Relaxed structures from a DFT study of these cases:
- the reaction HfCl4 → HfCl3* + Cl* on hydroxylated monoclinic ZrO2(-111), with 4.5 bridging OH per nm²
- the reaction O-H* + HfCl4 → O-HfCl3* + HCl on hydroxylated monoclinic ZrO2(-111), with 4.5 bridging OH per nm²
- HfCl4 adsorbed on hydroxylated monoclinic ZrO2(-111), with 4.5 bridging OH per nm²

They can include metastable forms and reference structures, such as a clean host or a free molecule. Learned potentials proposed many of the starting structures, and made any amorphous part.

A slab (Cl4H12HfO78Zr36), relaxed in r2SCAN+rVV10 with the first 45 atoms held:
131
Lattice="11.9703 0 0 -4.9808 11.1149 0 0 0 30" pbc="T T F"
H 0.136 2.003 6.001
H 6.455 5.707 6.001
H 0.808 9.414 6
H 7.439 2.71 6.131
H 1.79 6.416 6.131
H -3.862 10.115 6.135
O -0.314 2.757 6.399
O 6.005 6.461 6.4
O 0.357 10.167 6.4
O 7.946 3.331 6.665
O 2.297 7.037 6.664
O -3.355 10.739 6.665
O 10.665 0.424 7.316
O 5.014 4.129 7.315
O -0.636 7.834 7.316
O 4.15 0.677 7.63
O 8.146 0.699 7.563
Zr 9.684 2.355 7.648
O -1.501 4.382 7.631
O 2.496 4.404 7.561
Zr 4.033 6.059 7.648
O -3.154 8.109 7.562
O 4.819 8.087 7.63
Zr -1.617 9.764 7.648
Zr 3.741 2.632 8.046
Zr -1.91 6.337 8.046
Zr 4.411 10.042 8.046
Zr 6.226 0.108 8.101
Zr 0.575 3.813 8.1
Zr 6.894 7.518 8.101
O 1.75 2.014 8.175
O 8.07 5.719 8.178
O 2.42 9.424 8.178
Zr 0.501 0.4 8.405
Zr 6.821 4.106 8.405
Zr 1.17 7.811 8.405
O 5.89 2.14 8.743
O 0.24 5.845 8.743
O 6.559 9.55 8.743
O -0.659 2.231 9.026
O 5.661 5.936 9.027
O 0.01 9.641 9.027
O 8.57 3.07 9.241
O 2.919 6.775 9.241
O -2.731 10.48 9.24
O 3.803 3.026 9.973
O -1.856 6.706 9.987
O 4.474 10.43 9.992
O 6.691 0.197 10.316
O 1.019 3.904 10.31
O 7.353 7.593 10.325
O 0.234 0.315 10.544
O 6.571 4.018 10.548
O 0.914 7.731 10.543
Zr 5.557 2.028 10.834
Zr -0.09 5.743 10.841
Zr 6.222 9.444 10.869
O 4.245 0.464 10.993
O 4.915 7.875 11.005
O -1.405 4.168 11.057
Zr -0.276 2.333 11.17
Zr 6.043 6.038 11.181
Zr 0.389 9.754 11.166
Zr -2.682 10.966 11.248
Zr 8.626 3.551 11.281
Zr 2.972 7.272 11.257
O 9.744 1.733 11.445
O 4.096 5.438 11.422
O -1.559 9.133 11.407
Zr 8.445 0.145 11.588
Zr 2.77 3.873 11.559
Zr -2.879 7.57 11.579
O 1.784 1.881 11.847
O 8.116 5.552 11.914
O 2.452 9.296 11.892
O 7.301 1.989 12.108
O 1.653 5.709 12.095
O -3.995 9.405 12.095
O 4.508 2.875 12.403
O -1.108 6.603 12.432
O 5.207 10.296 12.479
O -0.224 2.788 13.211
O 6.11 6.57 13.187
O 0.446 10.251 13.18
O 3.347 7.365 13.385
O -2.316 11.067 13.372
O 8.999 3.61 13.554
O 8.154 0.102 13.7
O 2.449 3.764 13.656
O -3.214 7.464 13.674
Zr 1.556 1.752 13.997
Zr 2.171 9.207 14.035
O 6.542 3.891 14.103
Zr 7.838 5.497 14.055
O 0.227 0.179 14.184
O 0.944 7.597 14.24
Zr 7.636 2.071 14.271
Zr 4.554 3.275 14.338
Zr 2.157 5.812 14.304
Zr -3.571 9.498 14.308
Zr -1.066 7.02 14.361
Zr 5.264 10.671 14.476
O 5.765 1.483 14.701
Zr -1.172 3.71 14.795
O 0.196 5.244 14.786
O 4.183 5.231 14.778
Zr 4.973 7.274 14.774
O 6.461 8.904 14.751
O -1.481 8.95 14.754
Zr -0.7 10.959 14.779
O 3.321 1.762 15.106
O -2.313 5.507 15.117
O 3.975 9.179 15.098
O 9.557 1.568 15.301
O 0.522 2.584 15.63
O 6.694 6.3 15.729
O 1.019 9.987 15.703
O 3.02 6.858 16.016
O -2.697 10.552 15.983
H 1.524 10.423 16.414
H 1.79 0.106 16.471
H 6.617 5.691 16.472
H 2.592 7.6 16.458
H 0.728 2.659 16.564
Cl 7.441 3.13 16.838
O -1.53 3.471 16.922
Cl 6.152 11.013 17.217
Hf 9.461 1.673 17.391
H -1.722 4.239 17.469
Cl 7.777 0.014 17.914
Cl 9.873 2.303 19.64

A slab (Cl4H12HfO78Zr36), relaxed in r2SCAN+rVV10 with the first 45 atoms held:
131
Lattice="11.9703 0 0 -4.9808 11.1149 0 0 0 30" pbc="T T F"
H 0.136 2.003 6.001
H 6.455 5.707 6.001
H 0.808 9.414 6
H 7.439 2.71 6.131
H 1.79 6.416 6.131
H -3.862 10.115 6.135
O -0.314 2.757 6.399
O 6.005 6.461 6.4
O 0.357 10.167 6.4
O 7.946 3.331 6.665
O 2.297 7.037 6.664
O -3.355 10.739 6.665
O 10.665 0.424 7.316
O 5.014 4.129 7.315
O -0.636 7.834 7.316
O 4.15 0.677 7.63
O 8.146 0.699 7.563
Zr 9.684 2.355 7.648
O -1.501 4.382 7.631
O 2.496 4.404 7.561
Zr 4.033 6.059 7.648
O -3.154 8.109 7.562
O 4.819 8.087 7.63
Zr -1.617 9.764 7.648
Zr 3.741 2.632 8.046
Zr -1.91 6.337 8.046
Zr 4.411 10.042 8.046
Zr 6.226 0.108 8.101
Zr 0.575 3.813 8.1
Zr 6.894 7.518 8.101
O 1.75 2.014 8.175
O 8.07 5.719 8.178
O 2.42 9.424 8.178
Zr 0.501 0.4 8.405
Zr 6.821 4.106 8.405
Zr 1.17 7.811 8.405
O 5.89 2.14 8.743
O 0.24 5.845 8.743
O 6.559 9.55 8.743
O -0.659 2.231 9.026
O 5.661 5.936 9.027
O 0.01 9.641 9.027
O 8.57 3.07 9.241
O 2.919 6.775 9.241
O -2.731 10.48 9.24
O 3.8 3.019 9.997
O -1.849 6.725 9.975
O 4.461 10.41 9.987
O 6.683 0.181 10.328
O 1.043 3.898 10.316
O 7.338 7.608 10.307
O 0.245 0.322 10.544
O 6.555 4.02 10.542
O 0.92 7.723 10.547
Zr -0.085 5.731 10.836
Zr 6.227 9.445 10.841
Zr 5.549 2.038 10.869
O 4.249 0.466 11.017
O -1.403 4.171 11.001
O 4.912 7.87 11.06
Zr -0.279 2.344 11.167
Zr 8.62 3.557 11.246
Zr 6.045 6.038 11.161
Zr 0.391 9.742 11.177
Zr 2.971 7.242 11.285
Zr -2.68 10.976 11.258
O 9.74 1.724 11.404
O 4.097 5.432 11.441
O -1.558 9.145 11.407
Zr 8.422 0.16 11.581
Zr 2.79 3.855 11.604
Zr -2.877 7.58 11.556
O 8.103 5.588 11.844
O 1.788 1.889 11.897
O 2.459 9.244 11.924
O 7.306 1.997 12.095
O 1.644 5.692 12.112
O -3.999 9.41 12.089
O -1.116 6.609 12.406
O 5.206 10.311 12.426
O 4.545 2.893 12.488
O -0.218 2.835 13.177
O 6.095 6.506 13.205
O 0.439 10.23 13.198
O 8.993 3.664 13.37
O -2.311 11.06 13.381
O 3.333 7.282 13.551
O -3.203 7.463 13.647
O 8.076 0.051 13.675
O 2.517 3.808 13.727
Zr 1.505 1.783 14.034
Zr 7.883 5.461 13.995
Zr 2.179 9.186 14.055
O 0.269 0.177 14.234
O 6.56 3.885 14.181
Zr 7.742 2.088 14.3
Zr 2.007 5.76 14.348
Zr -1.099 6.974 14.343
O 0.91 7.583 14.29
Zr -3.503 9.511 14.301
Zr 5.248 10.71 14.357
Zr 4.618 3.262 14.481
O 9.818 1.531 14.74
O 0.092 5.176 14.7
O 6.501 8.934 14.75
O 5.813 1.503 14.803
Zr -1.365 3.547 14.773
Zr 5.146 7.383 14.779
O -1.476 8.936 14.77
Zr -0.683 10.964 14.786
O 3.325 1.75 15.074
O -2.337 5.473 15.115
O 3.987 9.191 15.088
O 3.998 5.29 15.31
O 6.85 6.301 15.619
O 0.334 2.557 15.689
O 1.042 9.995 15.751
O 8.617 3.129 15.985
O -2.637 10.567 16.01
H 0.849 2.931 16.429
H 1.528 10.455 16.442
H 1.918 0.187 16.467
H 8.119 3.795 16.474
O 2.031 6.186 16.521
H 6.974 6.214 16.566
H 1.258 6.474 17.013
Cl 5.574 3.733 17.316
Hf 3.642 5.261 17.424
Cl 4.903 7.459 17.405
Cl 2.299 3.287 17.813
Cl 3.253 5.904 19.673

A slab (Cl4H12HfO78Zr36), relaxed in r2SCAN+rVV10 with the first 45 atoms held:
131
Lattice="11.9703 0 0 -4.9808 11.1149 0 0 0 30" pbc="T T F"
H 0.136 2.003 6.001
H 6.455 5.707 6.001
H 0.808 9.414 6
H 7.439 2.71 6.131
H 1.79 6.416 6.131
H -3.862 10.115 6.135
O -0.314 2.757 6.399
O 6.005 6.461 6.4
O 0.357 10.167 6.4
O 7.946 3.331 6.665
O 2.297 7.037 6.664
O -3.355 10.739 6.665
O 10.665 0.424 7.316
O 5.014 4.129 7.315
O -0.636 7.834 7.316
O 4.15 0.677 7.63
O 8.146 0.699 7.563
Zr 9.684 2.355 7.648
O -1.501 4.382 7.631
O 2.496 4.404 7.561
Zr 4.033 6.059 7.648
O -3.154 8.109 7.562
O 4.819 8.087 7.63
Zr -1.617 9.764 7.648
Zr 3.741 2.632 8.046
Zr -1.91 6.337 8.046
Zr 4.411 10.042 8.046
Zr 6.226 0.108 8.101
Zr 0.575 3.813 8.1
Zr 6.894 7.518 8.101
O 1.75 2.014 8.175
O 8.07 5.719 8.178
O 2.42 9.424 8.178
Zr 0.501 0.4 8.405
Zr 6.821 4.106 8.405
Zr 1.17 7.811 8.405
O 5.89 2.14 8.743
O 0.24 5.845 8.743
O 6.559 9.55 8.743
O -0.659 2.231 9.026
O 5.661 5.936 9.027
O 0.01 9.641 9.027
O 8.57 3.07 9.241
O 2.919 6.775 9.241
O -2.731 10.48 9.24
O 3.801 3.02 9.975
O -1.86 6.705 9.986
O 4.47 10.429 9.998
O 6.693 0.193 10.317
O 1.018 3.902 10.306
O 7.352 7.592 10.328
O 0.235 0.315 10.542
O 6.571 4.018 10.547
O 0.915 7.732 10.545
Zr 5.565 2.026 10.836
Zr -0.093 5.74 10.84
Zr 6.219 9.447 10.869
O 4.247 0.466 11.001
O 4.918 7.876 11.017
O -1.408 4.166 11.058
Zr -0.275 2.334 11.16
Zr 6.041 6.037 11.177
Zr 0.391 9.754 11.167
Zr -2.681 10.966 11.246
Zr 8.621 3.537 11.285
Zr 2.97 7.271 11.258
O 9.748 1.727 11.441
O 4.093 5.44 11.407
O -1.561 9.134 11.404
Zr 8.44 0.151 11.603
Zr 2.773 3.875 11.556
Zr -2.879 7.57 11.581
O 1.782 1.883 11.844
O 8.109 5.54 11.923
O 2.458 9.299 11.897
O 7.294 1.987 12.112
O 1.651 5.704 12.089
O -3.996 9.407 12.096
O 4.534 2.903 12.406
O -1.114 6.606 12.425
O 5.216 10.303 12.489
O -0.224 2.804 13.202
O 6.09 6.528 13.198
O 0.452 10.243 13.177
O 3.339 7.355 13.381
O -2.309 11.073 13.37
O 8.984 3.577 13.55
O 2.447 3.758 13.648
O 8.167 0.103 13.727
O -3.225 7.461 13.675
Zr 1.563 1.757 13.995
Zr 2.175 9.193 14.033
Zr 7.83 5.481 14.055
O 0.241 0.18 14.186
O 0.939 7.586 14.235
Zr 7.656 2.056 14.346
Zr 4.552 3.269 14.343
O 6.559 3.879 14.287
Zr 2.148 5.806 14.302
Zr -3.557 9.498 14.301
Zr -1.071 7.004 14.356
Zr 5.287 10.672 14.48
O 5.743 1.471 14.699
O 0.181 5.228 14.746
O -1.482 8.94 14.737
Zr -1.173 3.679 14.778
O 4.174 5.231 14.77
Zr 4.969 7.26 14.786
O 6.483 8.914 14.807
Zr -0.694 10.957 14.774
O 3.315 1.766 15.113
O -2.332 5.486 15.089
O 3.996 9.159 15.072
O 9.647 1.584 15.31
O 0.533 2.6 15.619
O 1.003 9.967 15.69
O 6.692 6.288 15.751
O 3.015 6.862 16.01
O -2.677 10.537 15.986
H 7.178 6.747 16.443
H 1.52 10.341 16.428
H 1.809 0.087 16.479
O 7.683 2.49 16.516
H 2.59 7.596 16.468
H 0.604 2.431 16.56
H 6.921 2.802 17.011
Cl 11.247 0.063 17.339
Hf 9.29 1.565 17.424
Cl -1.413 3.756 17.408
Cl 2.995 10.683 17.795
Cl 8.844 2.22 19.659

A slab (Cl4H12HfO78Zr36), relaxed in r2SCAN+rVV10 with the first 45 atoms held:
131
Lattice="11.9703 0 0 -4.9808 11.1149 0 0 0 30" pbc="T T F"
H 0.136 2.003 6.001
H 6.455 5.707 6.001
H 0.808 9.414 6
H 7.439 2.71 6.131
H 1.79 6.416 6.131
H -3.862 10.115 6.135
O -0.314 2.757 6.399
O 6.005 6.461 6.4
O 0.357 10.167 6.4
O 7.946 3.331 6.665
O 2.297 7.037 6.664
O -3.355 10.739 6.665
O 10.665 0.424 7.316
O 5.014 4.129 7.315
O -0.636 7.834 7.316
O 4.15 0.677 7.63
O 8.146 0.699 7.563
Zr 9.684 2.355 7.648
O -1.501 4.382 7.631
O 2.496 4.404 7.561
Zr 4.033 6.059 7.648
O -3.154 8.109 7.562
O 4.819 8.087 7.63
Zr -1.617 9.764 7.648
Zr 3.741 2.632 8.046
Zr -1.91 6.337 8.046
Zr 4.411 10.042 8.046
Zr 6.226 0.108 8.101
Zr 0.575 3.813 8.1
Zr 6.894 7.518 8.101
O 1.75 2.014 8.175
O 8.07 5.719 8.178
O 2.42 9.424 8.178
Zr 0.501 0.4 8.405
Zr 6.821 4.106 8.405
Zr 1.17 7.811 8.405
O 5.89 2.14 8.743
O 0.24 5.845 8.743
O 6.559 9.55 8.743
O -0.659 2.231 9.026
O 5.661 5.936 9.027
O 0.01 9.641 9.027
O 8.57 3.07 9.241
O 2.919 6.775 9.241
O -2.731 10.48 9.24
O 3.798 3.004 9.978
O -1.867 6.699 9.989
O 4.468 10.423 9.999
O 6.693 0.194 10.323
O 1.017 3.896 10.302
O 7.351 7.589 10.334
O 0.238 0.314 10.542
O 6.575 4.017 10.544
O 0.914 7.731 10.546
Zr 5.563 2.027 10.842
Zr -0.096 5.737 10.839
Zr 6.219 9.447 10.874
O 4.249 0.468 11.028
O 4.92 7.876 11.04
O -1.406 4.166 11.074
Zr -0.268 2.331 11.162
Zr 6.04 6.031 11.174
Zr 0.39 9.753 11.165
Zr 8.624 3.534 11.281
Zr 2.968 7.261 11.256
Zr -2.684 10.963 11.252
O 9.745 1.728 11.425
O 4.086 5.438 11.379
O -1.57 9.134 11.395
Zr 8.451 0.15 11.605
Zr 2.774 3.873 11.559
Zr -2.883 7.572 11.59
O 1.789 1.876 11.854
O 8.11 5.53 11.939
O 2.463 9.297 11.899
O 7.304 1.989 12.121
O 1.637 5.69 12.087
O -4.003 9.412 12.11
O 4.561 2.953 12.402
O -1.112 6.619 12.425
O 5.235 10.327 12.488
O -0.23 2.766 13.195
O 6.082 6.48 13.202
O 0.423 10.18 13.18
O 3.301 7.296 13.364
O -2.332 11.067 13.388
O 8.972 3.561 13.569
O 2.45 3.748 13.645
O 8.181 0.1 13.739
O -3.231 7.464 13.682
Zr 1.543 1.764 14.013
Zr 2.148 9.166 14.015
Zr 7.822 5.47 14.073
O 0.233 0.181 14.314
Zr 7.66 2.022 14.346
Zr 2.143 5.784 14.31
O 0.932 7.586 14.307
Zr -3.563 9.503 14.334
Zr 4.561 3.247 14.355
O 6.593 3.844 14.43
Zr -1.084 7.009 14.356
O 5.725 1.427 14.517
Zr 5.265 10.642 14.498
O 0.157 5.244 14.727
Zr -1.183 3.688 14.776
O 4.176 5.212 14.767
Zr 4.955 7.221 14.778
O -1.48 8.942 14.762
O 6.476 8.897 14.817
Zr -0.705 10.954 14.776
O 3.971 9.089 14.957
O 3.323 1.761 15.123
O -2.347 5.509 15.114
O 9.786 1.571 15.33
O 0.57 2.721 15.606
O 1.067 10.037 15.731
O 6.691 6.302 15.758
O 3.023 6.831 16.017
O -2.666 10.533 16.019
H 1.575 10.606 16.326
H 7.167 6.834 16.403
H 1.844 0.087 16.535
H 0.685 2.487 16.543
H 2.585 7.572 16.451
O 10.263 3.578 16.895
Cl 7.358 1.835 16.954
H -1.854 4.365 17.426
Cl 4.838 10.328 17.375
Hf 9.892 1.642 17.464
Cl 0.232 1.35 18.207
Cl 9.161 2.231 19.63

A slab (Cl4H12HfO78Zr36), relaxed in r2SCAN+rVV10 with the first 45 atoms held:
131
Lattice="11.9703 0 0 -4.9808 11.1149 0 0 0 30" pbc="T T F"
H 0.136 2.003 6.001
H 6.455 5.707 6.001
H 0.808 9.414 6
H 7.439 2.71 6.131
H 1.79 6.416 6.131
H -3.862 10.115 6.135
O -0.314 2.757 6.399
O 6.005 6.461 6.4
O 0.357 10.167 6.4
O 7.946 3.331 6.665
O 2.297 7.037 6.664
O -3.355 10.739 6.665
O 10.665 0.424 7.316
O 5.014 4.129 7.315
O -0.636 7.834 7.316
O 4.15 0.677 7.63
O 8.146 0.699 7.563
Zr 9.684 2.355 7.648
O -1.501 4.382 7.631
O 2.496 4.404 7.561
Zr 4.033 6.059 7.648
O -3.154 8.109 7.562
O 4.819 8.087 7.63
Zr -1.617 9.764 7.648
Zr 3.741 2.632 8.046
Zr -1.91 6.337 8.046
Zr 4.411 10.042 8.046
Zr 6.226 0.108 8.101
Zr 0.575 3.813 8.1
Zr 6.894 7.518 8.101
O 1.75 2.014 8.175
O 8.07 5.719 8.178
O 2.42 9.424 8.178
Zr 0.501 0.4 8.405
Zr 6.821 4.106 8.405
Zr 1.17 7.811 8.405
O 5.89 2.14 8.743
O 0.24 5.845 8.743
O 6.559 9.55 8.743
O -0.659 2.231 9.026
O 5.661 5.936 9.027
O 0.01 9.641 9.027
O 8.57 3.07 9.241
O 2.919 6.775 9.241
O -2.731 10.48 9.24
O 3.799 3.02 9.997
O -1.848 6.725 9.975
O 4.461 10.409 9.987
O 6.683 0.181 10.329
O 1.043 3.898 10.316
O 7.338 7.608 10.307
O 0.246 0.322 10.544
O 6.555 4.02 10.542
O 0.92 7.723 10.547
Zr -0.085 5.73 10.837
Zr 6.227 9.445 10.841
Zr 5.548 2.039 10.87
O 4.248 0.466 11.016
O -1.403 4.171 11
O 4.913 7.87 11.061
Zr -0.279 2.345 11.167
Zr 8.62 3.557 11.245
Zr 6.044 6.038 11.161
Zr 0.391 9.742 11.177
Zr 2.97 7.241 11.286
Zr -2.679 10.977 11.258
O 9.74 1.724 11.405
O 4.097 5.432 11.44
O -1.559 9.145 11.407
Zr 8.422 0.16 11.58
Zr 2.791 3.855 11.605
Zr -2.877 7.58 11.555
O 8.103 5.588 11.844
O 1.787 1.89 11.897
O 2.459 9.244 11.923
O 7.306 1.998 12.093
O 1.644 5.691 12.114
O -3.999 9.41 12.09
O -1.116 6.607 12.407
O 5.207 10.31 12.426
O 4.543 2.892 12.486
O -0.218 2.838 13.177
O 6.093 6.501 13.207
O 0.438 10.227 13.199
O 8.994 3.664 13.369
O -2.309 11.063 13.382
O 3.332 7.282 13.55
O -3.205 7.463 13.647
O 8.076 0.052 13.673
O 2.517 3.809 13.73
Zr 1.505 1.785 14.035
Zr 7.882 5.461 13.994
Zr 2.178 9.186 14.055
O 0.268 0.177 14.23
O 6.558 3.885 14.175
Zr 7.74 2.088 14.296
Zr -1.098 6.974 14.343
O 0.91 7.582 14.292
Zr -3.503 9.511 14.299
Zr 2.008 5.761 14.351
Zr 5.248 10.711 14.357
Zr 4.616 3.262 14.484
O 9.816 1.531 14.742
O 0.092 5.177 14.71
O 5.81 1.498 14.788
Zr -1.366 3.547 14.773
Zr 5.144 7.383 14.778
O -1.477 8.936 14.769
O 6.503 8.934 14.756
Zr -0.684 10.967 14.786
O 3.321 1.752 15.081
O -2.34 5.475 15.117
O 3.987 9.193 15.084
O 4 5.297 15.307
O 6.844 6.291 15.624
O 0.331 2.553 15.687
O 1.041 9.996 15.75
O 8.61 3.132 15.983
O -2.639 10.564 16.011
H 0.842 2.93 16.429
H 1.527 10.448 16.447
H 1.916 0.184 16.467
H 8.112 3.803 16.463
O 2.032 6.18 16.533
H 7.048 6.332 16.56
H 1.231 6.406 17.014
Cl 5.504 3.636 17.264
Hf 3.646 5.247 17.423
Cl 4.887 7.461 17.396
Cl 2.219 3.338 17.852
Cl 3.437 5.818 19.714

A slab (Cl4H12HfO78Zr36), relaxed in r2SCAN+rVV10 with the first 45 atoms held:
131
Lattice="11.9703 0 0 -4.9808 11.1149 0 0 0 30" pbc="T T F"
H 0.136 2.003 6.001
H 6.455 5.707 6.001
H 0.808 9.414 6
H 7.439 2.71 6.131
H 1.79 6.416 6.131
H -3.862 10.115 6.135
O -0.314 2.757 6.399
O 6.005 6.461 6.4
O 0.357 10.167 6.4
O 7.946 3.331 6.665
O 2.297 7.037 6.664
O -3.355 10.739 6.665
O 10.665 0.424 7.316
O 5.014 4.129 7.315
O -0.636 7.834 7.316
O 4.15 0.677 7.63
O 8.146 0.699 7.563
Zr 9.684 2.355 7.648
O -1.501 4.382 7.631
O 2.496 4.404 7.561
Zr 4.033 6.059 7.648
O -3.154 8.109 7.562
O 4.819 8.087 7.63
Zr -1.617 9.764 7.648
Zr 3.741 2.632 8.046
Zr -1.91 6.337 8.046
Zr 4.411 10.042 8.046
Zr 6.226 0.108 8.101
Zr 0.575 3.813 8.1
Zr 6.894 7.518 8.101
O 1.75 2.014 8.175
O 8.07 5.719 8.178
O 2.42 9.424 8.178
Zr 0.501 0.4 8.405
Zr 6.821 4.106 8.405
Zr 1.17 7.811 8.405
O 5.89 2.14 8.743
O 0.24 5.845 8.743
O 6.559 9.55 8.743
O -0.659 2.231 9.026
O 5.661 5.936 9.027
O 0.01 9.641 9.027
O 8.57 3.07 9.241
O 2.919 6.775 9.241
O -2.731 10.48 9.24
O 3.796 3.024 9.99
O -1.846 6.717 9.99
O 4.482 10.471 9.974
O 6.677 0.215 10.309
O 1.045 3.892 10.321
O 7.353 7.597 10.305
O 0.245 0.316 10.545
O 6.573 4.032 10.54
O 0.905 7.726 10.55
Zr 6.214 9.44 10.849
Zr 5.55 2.052 10.853
Zr -0.084 5.731 10.852
O 4.241 0.465 11.002
O -1.403 4.166 10.989
O 4.9 7.885 10.955
Zr -0.252 2.323 11.15
Zr 6.031 6.05 11.167
Zr 2.963 7.277 11.245
Zr 0.376 9.77 11.176
Zr 8.629 3.574 11.26
Zr -2.679 10.967 11.271
O 4.093 5.449 11.424
O -1.551 9.121 11.439
O 9.769 1.744 11.484
Zr 8.423 0.174 11.552
Zr 2.791 3.846 11.62
Zr -2.878 7.552 11.57
O 1.816 1.859 11.905
O 8.103 5.581 11.898
O 2.423 9.337 11.851
O 7.314 2.011 12.102
O 1.663 5.691 12.107
O -4.013 9.377 12.083
O 4.567 2.907 12.446
O 5.135 10.25 12.438
O -1.127 6.552 12.465
O -0.123 2.971 13.126
O 6.158 6.686 13.154
O 0.441 10.326 13.232
O 3.332 7.44 13.344
O 9.018 3.696 13.447
O -2.304 10.978 13.381
O 8.131 0.133 13.69
O 2.451 3.75 13.742
O -3.176 7.487 13.692
O 0.156 0.256 13.909
Zr 2.205 9.218 13.997
Zr 1.613 1.695 14.088
O 6.597 3.903 14.119
Zr 7.846 5.531 14.051
O 0.905 7.61 14.132
Zr -3.621 9.509 14.248
Zr 7.835 2.124 14.279
Zr 2.126 5.841 14.27
Zr 4.612 3.39 14.42
Zr -1.067 7.013 14.404
Zr 5.24 10.781 14.365
Zr -1.149 3.644 14.636
O 4.191 5.353 14.559
Zr 4.972 7.344 14.721
O 6.472 9.032 14.838
O 3.508 1.713 14.901
O 9.813 1.715 14.935
O 0.216 5.27 14.88
Zr -0.7 10.856 14.883
O -1.57 8.95 14.996
O -2.301 5.448 15.116
O 3.994 9.228 15.053
O 6.02 1.595 15.24
O 0.434 2.575 15.716
O 6.653 6.316 15.703
O 1.078 9.839 15.666
O -3.008 10.975 15.73
O 3.031 6.881 15.961
H 0.936 3.031 16.4
O 7.884 2.975 16.37
H 6.454 5.667 16.392
H 2.604 7.585 16.462
H 1.554 10.132 16.46
H -3.146 11.03 16.679
H 8.694 2.894 16.885
Cl 4.732 3.795 17.079
Hf 6.348 1.878 17.275
Cl 8.007 0.103 17.546
Cl 4.442 0.302 17.63
Cl 6.815 2.714 19.452

A slab (Cl4H12HfO78Zr36), relaxed in r2SCAN+rVV10 with the first 45 atoms held:
131
Lattice="11.9703 0 0 -4.9808 11.1149 0 0 0 30" pbc="T T F"
H 0.136 2.003 6.001
H 6.455 5.707 6.001
H 0.808 9.414 6
H 7.439 2.71 6.131
H 1.79 6.416 6.131
H -3.862 10.115 6.135
O -0.314 2.757 6.399
O 6.005 6.461 6.4
O 0.357 10.167 6.4
O 7.946 3.331 6.665
O 2.297 7.037 6.664
O -3.355 10.739 6.665
O 10.665 0.424 7.316
O 5.014 4.129 7.315
O -0.636 7.834 7.316
O 4.15 0.677 7.63
O 8.146 0.699 7.563
Zr 9.684 2.355 7.648
O -1.501 4.382 7.631
O 2.496 4.404 7.561
Zr 4.033 6.059 7.648
O -3.154 8.109 7.562
O 4.819 8.087 7.63
Zr -1.617 9.764 7.648
Zr 3.741 2.632 8.046
Zr -1.91 6.337 8.046
Zr 4.411 10.042 8.046
Zr 6.226 0.108 8.101
Zr 0.575 3.813 8.1
Zr 6.894 7.518 8.101
O 1.75 2.014 8.175
O 8.07 5.719 8.178
O 2.42 9.424 8.178
Zr 0.501 0.4 8.405
Zr 6.821 4.106 8.405
Zr 1.17 7.811 8.405
O 5.89 2.14 8.743
O 0.24 5.845 8.743
O 6.559 9.55 8.743
O -0.659 2.231 9.026
O 5.661 5.936 9.027
O 0.01 9.641 9.027
O 8.57 3.07 9.241
O 2.919 6.775 9.241
O -2.731 10.48 9.24
O 3.804 3.041 9.969
O -1.858 6.714 9.991
O 4.466 10.419 9.987
O 6.682 0.196 10.313
O 1.02 3.904 10.31
O 7.361 7.588 10.324
O 0.233 0.309 10.543
O 0.921 7.746 10.543
O 6.567 4.019 10.55
Zr 5.553 2.032 10.834
Zr -0.093 5.751 10.837
Zr 6.238 9.425 10.835
O 4.234 0.458 10.972
O 4.92 7.864 10.995
O -1.393 4.172 11.057
Zr -0.289 2.34 11.176
Zr 6.05 6.023 11.202
Zr 0.378 9.763 11.168
Zr -2.687 10.963 11.249
Zr 8.624 3.562 11.297
Zr 2.979 7.281 11.25
O 9.748 1.723 11.413
O 4.097 5.43 11.445
O -1.561 9.139 11.432
Zr 2.762 3.869 11.549
Zr 8.433 0.168 11.581
Zr -2.889 7.555 11.604
O 1.754 1.88 11.86
O 8.13 5.56 11.935
O 2.445 9.319 11.909
O 7.294 1.981 12.085
O 1.652 5.722 12.084
O -4.001 9.404 12.114
O 4.43 2.79 12.402
O -1.09 6.631 12.431
O 5.209 10.265 12.425
O 6.125 6.602 13.188
O 0.464 10.326 13.199
O -0.256 2.745 13.262
O 3.343 7.385 13.371
O -2.329 11.078 13.386
O 9.078 3.566 13.47
O 8.228 0.177 13.716
O 2.427 3.776 13.657
O -3.202 7.471 13.706
O 6.46 3.901 13.778
Zr 1.528 1.772 14
Zr 2.178 9.245 14.031
Zr 7.812 5.426 14.123
O 0.244 0.168 14.312
Zr 7.599 2.19 14.28
Zr 4.534 3.299 14.315
Zr 2.16 5.838 14.271
O 0.958 7.65 14.263
Zr -3.515 9.496 14.327
Zr -1.058 7.053 14.356
Zr 5.319 10.527 14.37
O 4.176 5.241 14.734
O 0.211 5.271 14.746
O -1.45 8.993 14.748
O 5.781 1.584 14.839
Zr 4.971 7.24 14.765
O 6.485 8.874 14.777
Zr -0.702 11.003 14.795
Zr -1.155 3.779 14.856
O 3.303 1.78 15.1
O -2.277 5.545 15.07
O 3.976 9.153 15.103
O 0.555 2.641 15.711
O 6.617 6.237 15.718
O 1.062 10.067 15.743
O 7.999 3.665 15.784
Cl 9.671 1.302 15.952
O 3.006 6.823 16.006
O -2.633 10.564 16.018
H 1.072 3.038 16.417
H 1.552 10.569 16.403
H 1.884 0.171 16.457
H 6.355 5.666 16.473
H 2.56 7.552 16.451
O -1.473 3.922 17.007
H -1.032 3.266 17.555
Hf 8.473 4.249 17.574
Cl 6.046 4.329 18.049
Cl 8.905 6.5 18.161
Cl 8.844 2.618 19.24
